Relaxed structures: Fm-3m CoSi2(111) on P63/mmc WSe2(0001)

3 cells of CoSi2(111) on 4 of WSe2(0001), with [11-2] along [11-20]; the film is strained by +1.5% and +1.5% in the plane and −0.9% along its normal. The learned potential PET-MAD placed the film on the substrate, for up to three pairs of terminations. DFT then relaxed up to 6 Å on each side of the interface, with the rest of the substrate held and the rest of the film rigid, and the same atoms of each slab alone.

The interface (12 Co, 32 Se, 24 Si and 16 W atoms), relaxed in r2SCAN+rVV10:
84
Lattice="6.5986 0 0 -3.2993 5.7146 0 0 0 50.4" pbc="T T F"
Se 1.656 0.946 6.952
Se 4.955 0.946 6.952
Se 0.006 3.803 6.952
Se 3.306 3.803 6.952
W 0.004 1.898 8.616
W 3.303 1.898 8.616
W -1.646 4.755 8.616
W 1.653 4.755 8.616
Se 1.653 0.945 10.276
Se 4.953 0.945 10.276
Se 0.004 3.803 10.276
Se 3.303 3.803 10.276
Se 0 1.905 13.592
Se 3.299 1.905 13.592
Se -1.65 4.762 13.592
Se 1.65 4.762 13.592
W 1.65 0.952 15.259
W 4.949 0.952 15.259
W 0 3.81 15.259
W 3.299 3.81 15.259
Se 0 1.905 16.925
Se 3.299 1.905 16.925
Se -1.65 4.762 16.925
Se 1.65 4.762 16.925
Se 1.65 0.952 20.134
Se 4.949 0.952 20.134
Se 0 3.81 20.134
Se 3.299 3.81 20.134
W 0 1.905 21.8
W 3.299 1.905 21.8
W -1.65 4.762 21.8
W 1.65 4.762 21.8
Se 1.65 0.952 23.466
Se 4.949 0.952 23.466
Se 0 3.81 23.466
Se 3.299 3.81 23.466
Se 0.005 1.909 26.73
Se 3.304 1.905 26.73
Se -1.648 4.764 26.73
Se 1.653 4.764 26.726
W 1.654 0.955 28.398
W 4.957 0.953 28.396
W 0.003 3.816 28.396
W 3.3 3.809 28.395
Se 0.006 1.908 30.065
Se 3.304 1.904 30.065
Se -1.649 4.766 30.066
Se 1.654 4.764 30.06
Si -0.515 0.993 33.185
Si 2.776 2.866 33.182
Si -0.547 4.794 33.183
Co 1.671 0.978 33.82
Co -1.629 2.884 33.804
Co 1.671 4.79 33.753
Si 3.873 0.975 34.5
Si 0.572 2.888 34.499
Si -2.733 4.787 34.501
Si 1.67 4.787 36.041
Si 1.669 0.977 36.075
Si -1.63 2.881 36.068
Co 3.874 0.974 36.8
Co 0.572 2.889 36.8
Co -2.735 4.786 36.8
Si -0.528 0.979 37.512
Si 2.771 2.88 37.513
Si -0.532 4.788 37.513
Si 3.855 0.953 39.084
Si 0.555 2.857 39.084
Si -2.744 4.762 39.084
Co -0.548 0.951 39.819
Co 2.752 2.856 39.819
Co -0.548 4.761 39.819
Si 1.655 0.953 40.565
Si -1.645 2.857 40.565
Si 1.655 4.762 40.565
Si -0.545 0.954 42.12
Si 2.755 2.859 42.12
Si -0.545 4.764 42.12
Co 1.654 0.953 42.855
Co -1.645 2.857 42.855
Co 1.654 4.762 42.855
Si 3.852 0.956 43.457
Si 0.553 2.861 43.457
Si -2.746 4.766 43.457

The strained slab of Fm-3m CoSi2(111) alone (12 Co and 24 Si atoms), relaxed in r2SCAN+rVV10:
36
Lattice="6.5986 0 0 -3.2993 5.7146 0 0 0 24" pbc="T T F"
Si -0.522 0.992 6.862
Si 2.777 2.896 6.862
Si -0.523 4.801 6.862
Co 1.677 0.991 7.476
Co -1.622 2.896 7.476
Co 1.677 4.801 7.476
Si 3.877 0.992 8.192
Si 0.577 2.897 8.192
Si -2.722 4.802 8.192
Si 1.677 0.991 9.746
Si -1.623 2.896 9.746
Si 1.677 4.801 9.746
Co 3.878 0.994 10.491
Co 0.579 2.899 10.491
Co -2.72 4.804 10.491
Si -0.52 0.996 11.202
Si 2.78 2.901 11.202
Si -0.52 4.806 11.202
Si 3.871 0.983 12.777
Si 0.571 2.888 12.777
Si -2.728 4.793 12.777
Co -0.532 0.982 13.511
Co 2.768 2.887 13.511
Co -0.532 4.792 13.511
Si 1.67 0.983 14.257
Si -1.629 2.888 14.257
Si 1.671 4.793 14.257
Si -0.529 0.984 15.812
Si 2.771 2.889 15.812
Si -0.529 4.794 15.812
Co 1.67 0.983 16.548
Co -1.629 2.888 16.548
Co 1.67 4.793 16.548
Si 3.868 0.986 17.149
Si 0.569 2.891 17.149
Si -2.73 4.796 17.149
